Relaxed surfaces of ScOTi4C4 (P42/m)

Miller indices refer to the conventional cell with roughly a = 9.8 Å, c = 4.3 Å. A slab's termination, or an adsorbate's site, needn't be the most stable one. Unless it was free, the lattice is the bulk crystal's, which may come from another functional.

A (120) slab (48 C, 12 O, 12 Sc and 48 Ti atoms), relaxed in r2SCAN:
120
Lattice="4.3166 0 0 0 21.9732 0 0 0 26.0177" pbc="T T F"
Sc 2.158 7.497 7.444
O 0 7.719 7.45
O 2.158 9.828 7.428
Sc 0 10.04 7.42
C 2.158 5.368 7.493
C 0 12.185 7.45
C 2.158 14.35 7.493
C 0 16.523 7.533
C 2.158 1.059 7.586
C 0 3.216 7.559
Ti 2.158 12.329 7.605
Ti 0 14.398 7.618
Ti 2.158 16.545 7.604
Ti 0 18.741 7.622
C 2.158 18.705 7.555
C 0 20.877 7.563
Ti 0 1.05 7.709
Ti 2.158 3.163 7.686
Ti 0 5.226 7.66
Ti 2.158 20.898 7.691
O 2.158 7.719 9.528
O 0 9.839 9.505
C 2.158 12.143 9.639
Ti 0 16.527 9.637
C 0 5.418 9.699
Sc 0 7.606 9.721
Sc 2.158 9.947 9.693
Ti 0 12.229 9.697
C 0 14.323 9.709
Ti 2.158 14.338 9.746
C 2.158 16.52 9.677
C 0 18.689 9.7
Ti 2.158 18.711 9.654
C 0 1.084 9.778
Ti 2.158 1.077 9.815
Ti 0 3.208 9.814
C 2.158 3.256 9.765
Ti 2.158 5.314 9.757
Ti 0 20.902 9.796
C 2.158 20.873 9.777
C 0 12.061 11.837
Ti 2.158 3.272 11.934
Ti 0 5.487 11.906
C 2.158 5.502 11.907
C 0 7.699 11.916
C 2.158 9.857 11.887
Ti 2.158 12.047 11.879
Ti 0 14.154 11.905
C 2.158 14.244 11.888
Sc 2.158 16.424 11.858
O 0 16.535 11.933
Sc 0 18.754 11.877
Ti 0 1.131 11.963
C 2.158 1.108 11.96
C 0 3.29 11.952
Ti 2.158 7.706 12.028
Ti 0 9.87 12.006
O 2.158 18.634 11.955
C 0 20.926 11.961
Ti 2.158 21.019 11.967
Ti 0 3.314 14.012
Ti 2.158 5.478 13.989
Ti 2.158 1.137 14.139
C 2.158 3.327 14.13
C 0 5.485 14.102
Ti 0 7.697 14.112
C 2.158 7.682 14.111
C 0 9.894 14.066
Ti 2.158 9.912 14.084
Ti 0 12.053 14.054
C 2.158 12.076 14.058
Ti 2.158 14.139 14.051
C 0 14.231 14.057
Sc 0 16.404 14.141
O 2.158 16.524 14.062
O 0 18.622 14.085
C 2.158 20.913 14.13
Ti 0 21.003 14.113
C 0 1.123 14.18
Sc 2.158 18.733 14.16
Ti 0 9.976 16.203
C 0 12.1 16.239
Ti 2.158 12.107 16.203
Ti 0 14.255 16.221
C 2.158 14.284 16.241
Ti 0 0.955 16.321
Sc 2.158 3.237 16.324
Sc 0 5.578 16.297
C 0 7.766 16.319
Ti 2.158 7.87 16.261
C 2.158 9.928 16.253
C 0 16.468 16.318
C 2.158 18.637 16.341
C 0 20.834 16.309
Ti 2.158 20.819 16.272
C 2.158 1.041 16.379
Ti 2.158 16.446 16.364
Ti 0 18.63 16.381
O 0 3.345 16.512
O 2.158 5.465 16.489
Ti 2.158 10.02 18.332
Ti 0 12.133 18.309
Ti 2.158 14.259 18.326
Ti 2.158 0.855 18.413
Ti 0 7.958 18.358
C 2.158 12.125 18.432
Ti 0 16.416 18.396
Ti 2.158 18.612 18.414
Ti 0 20.759 18.4
C 2.158 7.816 18.525
C 0 9.968 18.459
C 0 14.28 18.455
C 2.158 16.453 18.462
C 0 18.634 18.484
C 2.158 20.808 18.525
C 0 0.999 18.568
Sc 0 3.144 18.598
O 2.158 3.356 18.589
O 0 5.465 18.568
Sc 2.158 5.687 18.573

A (001) slab (48 C, 12 O, 12 Sc and 48 Ti atoms), relaxed in r2SCAN:
120
Lattice="9.8267 0 0 0 9.8267 0 0 0 25.6914" pbc="T T F"
C 4.417 1.465 7.425
Sc 9.318 1.536 7.427
C 7.305 2.467 7.446
C 0.534 3.481 7.446
C 3.442 4.414 7.428
C 6.385 5.412 7.428
C 9.292 6.345 7.446
C 2.521 7.36 7.446
Sc 0.508 8.291 7.427
C 5.41 8.361 7.425
O 1.429 0.474 7.475
Ti 5.394 3.459 7.536
Ti 4.433 6.368 7.536
O 8.398 9.352 7.475
Ti 6.284 0.553 7.566
Ti 2.512 2.571 7.558
Ti 8.343 4.42 7.554
Ti 1.484 5.407 7.554
Ti 7.315 7.256 7.558
Ti 3.543 9.273 7.566
Sc 1.55 0.513 9.598
C 6.348 0.528 9.593
O 9.356 1.423 9.581
Ti 4.407 1.499 9.65
C 2.464 2.51 9.593
Ti 7.256 2.514 9.624
C 5.398 3.448 9.598
Ti 0.555 3.537 9.629
Ti 3.471 4.446 9.643
C 8.36 4.395 9.594
C 1.466 5.432 9.594
Ti 6.356 5.381 9.643
Ti 9.272 6.29 9.629
C 4.429 6.379 9.598
Ti 2.57 7.312 9.624
C 7.362 7.317 9.593
Ti 5.42 8.328 9.65
O 0.471 8.403 9.581
C 3.478 9.298 9.593
Sc 8.277 9.314 9.598
O 1.412 0.468 11.767
Ti 6.286 0.566 11.778
C 4.389 1.466 11.761
Sc 9.311 1.56 11.77
C 7.319 2.456 11.76
Ti 2.513 2.58 11.778
C 0.526 3.474 11.759
Ti 5.384 3.469 11.779
C 3.444 4.433 11.761
Ti 8.336 4.406 11.779
Ti 1.491 5.421 11.779
C 6.383 5.394 11.761
Ti 4.443 6.357 11.779
C 9.301 6.353 11.759
Ti 7.314 7.247 11.778
C 2.508 7.371 11.76
Sc 0.516 8.267 11.77
C 5.438 8.361 11.761
Ti 3.54 9.26 11.778
O 8.414 9.359 11.767
Sc 1.56 0.516 13.921
C 6.353 0.526 13.933
O 9.359 1.412 13.925
Ti 4.406 1.491 13.913
C 2.456 2.508 13.932
Ti 7.247 2.513 13.914
C 5.394 3.444 13.93
Ti 0.566 3.54 13.913
Ti 3.469 4.443 13.912
C 8.361 4.389 13.93
C 1.466 5.438 13.93
Ti 6.357 5.384 13.912
Ti 9.26 6.286 13.913
C 4.433 6.383 13.93
Ti 2.58 7.314 13.914
C 7.371 7.319 13.932
Ti 5.421 8.336 13.913
O 0.468 8.414 13.925
C 3.474 9.301 13.933
Sc 8.267 9.311 13.921
Ti 5.381 3.471 16.049
Ti 8.328 4.407 16.042
Ti 1.499 5.42 16.042
Ti 4.446 6.356 16.049
O 1.423 0.471 16.111
Ti 6.29 0.555 16.062
C 4.395 1.466 16.097
Sc 9.314 1.55 16.094
C 7.317 2.464 16.099
Ti 2.514 2.57 16.067
C 0.528 3.478 16.099
C 3.448 4.429 16.094
C 6.379 5.398 16.094
C 9.298 6.348 16.099
Ti 7.312 7.256 16.067
C 2.51 7.362 16.099
Sc 0.513 8.277 16.094
C 5.432 8.36 16.097
Ti 3.537 9.272 16.062
O 8.403 9.356 16.111
Ti 4.42 1.484 18.138
Ti 7.256 2.512 18.134
Ti 0.553 3.543 18.126
Ti 9.273 6.284 18.126
Ti 2.571 7.315 18.134
Ti 5.407 8.343 18.138
C 6.345 0.534 18.245
O 9.352 1.429 18.216
C 2.467 2.521 18.245
Ti 3.459 4.433 18.156
Ti 6.368 5.394 18.156
C 7.36 7.305 18.245
O 0.474 8.398 18.216
C 3.481 9.292 18.245
Sc 1.536 0.508 18.265
C 5.412 3.442 18.264
C 8.361 4.417 18.266
C 1.465 5.41 18.266
C 4.414 6.385 18.264
Sc 8.291 9.318 18.265

A (130) slab (64 C, 16 O, 16 Sc and 64 Ti atoms), relaxed in r2SCAN:
160
Lattice="4.3166 0 0 0 31.0748 0 0 0 28.5334" pbc="T T F"
Ti 0 27.274 7.541
C 2.158 27.365 7.486
C 0 25.321 7.781
Ti 2.158 25.308 7.911
C 2.158 23.207 8.123
Ti 0 23.223 8.238
C 0 21.09 8.402
Ti 2.158 21.132 8.528
C 2.158 18.951 8.715
Ti 0 18.998 8.77
O 0 1.084 8.898
Sc 2.158 1.188 9.044
C 0 16.801 9.004
Ti 2.158 16.831 9.072
C 2.158 14.651 9.28
Sc 0 30.106 9.327
O 2.158 30.274 9.291
Ti 0 14.715 9.398
C 0 12.515 9.549
Ti 2.158 27.779 9.528
C 0 27.884 9.514
Ti 2.158 12.673 9.685
Sc 0 10.402 9.834
O 2.158 10.194 9.863
C 2.158 25.728 9.949
Ti 0 25.681 10.004
Sc 2.158 7.938 10.214
O 0 8.113 10.188
C 0 23.579 10.279
Ti 2.158 23.574 10.315
C 2.158 5.841 10.541
Ti 0 21.448 10.613
C 2.158 21.42 10.596
Ti 0 5.764 10.731
C 0 19.253 10.837
Ti 2.158 19.264 10.788
C 0 3.753 10.872
Ti 2.158 3.762 11.045
C 2.158 1.591 11.111
Ti 0 17.107 11.089
C 2.158 17.109 11.127
Ti 0 1.611 11.224
C 0 14.947 11.477
Ti 2.158 14.966 11.513
C 0 30.458 11.453
Ti 2.158 30.472 11.537
C 2.158 12.786 11.727
Ti 0 28.254 11.716
C 2.158 28.284 11.735
Ti 0 12.878 11.775
O 0 10.501 11.926
Sc 2.158 10.634 12.107
C 0 26.093 12.087
Ti 2.158 26.076 12.071
O 2.158 8.411 12.253
Ti 0 23.949 12.431
C 2.158 23.928 12.428
Sc 0 8.343 12.474
C 0 6.181 12.731
C 0 21.796 12.743
Ti 2.158 21.888 12.738
Ti 2.158 6.104 12.811
Sc 0 19.638 12.978
Ti 0 4.01 13.108
C 2.158 4.041 13.06
O 2.158 19.532 13.072
C 0 1.864 13.309
Ti 2.158 1.871 13.34
Sc 2.158 17.336 13.297
O 0 17.454 13.354
C 2.158 15.186 13.646
C 2.158 30.747 13.624
Ti 0 30.763 13.612
Ti 0 15.103 13.673
Ti 2.158 28.545 13.786
C 0 13.022 13.917
C 0 28.565 13.903
Ti 2.158 13.017 13.958
Ti 0 26.406 14.128
C 2.158 26.438 14.244
C 2.158 10.852 14.29
Ti 0 10.883 14.405
C 0 8.725 14.631
C 0 24.268 14.617
Ti 2.158 24.273 14.576
Ti 2.158 8.745 14.747
Ti 0 6.526 14.921
C 2.158 6.542 14.909
C 2.158 22.103 14.888
Ti 0 22.187 14.86
Ti 2.158 4.344 15.193
C 0 4.351 15.225
O 0 19.836 15.179
Sc 2.158 19.954 15.236
Ti 0 2.205 15.425
C 2.158 2.174 15.473
O 2.158 17.757 15.462
Sc 0 17.652 15.555
Ti 2.158 0.111 15.722
C 0 0.034 15.803
Ti 2.158 15.402 15.795
C 0 15.493 15.791
Ti 0 13.341 16.102
C 2.158 13.362 16.106
Sc 0 28.946 16.06
O 2.158 28.878 16.28
C 0 11.197 16.446
Sc 2.158 26.656 16.426
Ti 2.158 11.214 16.462
O 0 26.789 16.607
Ti 0 9.036 16.817
C 2.158 9.006 16.799
Ti 0 24.411 16.758
C 2.158 24.504 16.806
Ti 2.158 6.818 16.997
Ti 2.158 22.323 17.021
C 0 6.831 17.081
C 0 22.343 17.056
Ti 0 4.604 17.309
C 2.158 4.624 17.422
Ti 0 20.183 17.445
C 2.158 20.181 17.406
Ti 2.158 2.453 17.488
C 0 2.462 17.662
C 0 18.037 17.696
Ti 2.158 18.026 17.746
Ti 0 0.451 17.803
Ti 0 15.842 17.92
C 2.158 15.87 17.937
C 2.158 0.374 17.992
Ti 2.158 13.716 18.219
C 0 13.71 18.255
O 0 29.177 18.346
Sc 2.158 29.351 18.319
Ti 0 11.608 18.53
C 2.158 11.562 18.585
Sc 0 26.888 18.7
O 2.158 27.096 18.671
Ti 2.158 24.617 18.848
C 0 9.406 19.02
Ti 2.158 9.511 19.005
C 0 24.774 18.984
Ti 0 22.575 19.135
O 2.158 7.015 19.243
Sc 0 7.184 19.206
C 2.158 22.639 19.253
Sc 2.158 5.027 19.49
C 0 20.489 19.529
Ti 2.158 20.459 19.462
O 0 5.131 19.635
Ti 0 18.292 19.763
C 2.158 18.338 19.819
Ti 2.158 16.158 20.005
C 0 16.2 20.131
Ti 0 14.067 20.296
C 2.158 14.082 20.41
Ti 2.158 11.981 20.623
C 0 11.968 20.752
C 2.158 9.925 21.047
Ti 0 10.016 20.993

A (100) slab (32 C, 8 O, 8 Sc and 32 Ti atoms), relaxed in r2SCAN:
80
Lattice="4.3166 0 0 0 9.8267 0 0 0 33.6158" pbc="T T F"
O 0 1.308 7.455
Sc 2.158 1.453 7.568
C 2.158 6.233 7.596
Ti 0 6.177 7.692
O 2.158 9.467 8.442
C 0 4.399 8.51
Sc 0 9.348 8.52
Ti 2.158 4.474 8.657
C 2.158 2.462 9.416
C 0 7.319 9.393
Ti 2.158 7.265 9.448
Ti 0 2.516 9.529
C 0 0.507 10.43
Ti 2.158 0.54 10.514
Ti 0 5.379 10.523
C 2.158 5.406 10.46
C 0 3.436 11.41
Ti 0 8.337 11.373
C 2.158 8.361 11.37
Ti 2.158 3.451 11.467
Ti 0 1.487 12.397
C 2.158 1.471 12.396
C 0 6.388 12.382
Ti 2.158 6.378 12.369
C 0 9.304 13.326
Ti 2.158 9.265 13.252
C 2.158 4.425 13.367
Ti 0 4.451 13.361
Ti 0 7.326 14.226
C 0 2.506 14.345
Ti 2.158 2.585 14.302
C 2.158 7.371 14.305
Sc 0 0.517 15.243
C 0 5.427 15.34
Ti 2.158 5.433 15.318
O 2.158 0.473 15.39
Ti 0 3.549 16.242
C 2.158 3.473 16.285
Sc 2.158 8.269 16.29
O 0 8.417 16.339
O 0 1.41 17.277
Sc 2.158 1.558 17.326
C 2.158 6.354 17.331
Ti 0 6.278 17.374
O 2.158 9.354 18.225
C 0 4.399 18.276
Ti 2.158 4.394 18.298
Sc 0 9.31 18.373
C 2.158 2.456 19.311
Ti 2.158 7.242 19.313
C 0 7.321 19.271
Ti 0 2.501 19.39
C 2.158 5.401 20.248
C 0 0.522 20.29
Ti 0 5.376 20.255
Ti 2.158 0.562 20.363
C 0 3.439 21.234
Ti 2.158 3.449 21.247
Ti 0 8.34 21.219
C 2.158 8.356 21.22
Ti 2.158 6.375 22.149
Ti 0 1.49 22.243
C 2.158 1.465 22.246
C 0 6.391 22.205
Ti 0 4.447 23.092
Ti 2.158 9.287 23.101
C 2.158 4.421 23.155
C 0 9.32 23.185
Ti 0 7.311 24.087
C 0 2.508 24.223
Ti 2.158 2.561 24.168
C 2.158 7.364 24.2
Ti 2.158 5.353 24.959
Sc 0 0.479 25.096
C 0 5.427 25.106
O 2.158 0.36 25.174
Ti 0 3.649 25.924
C 2.158 3.593 26.02
Sc 2.158 8.374 26.048
O 0 8.519 26.161
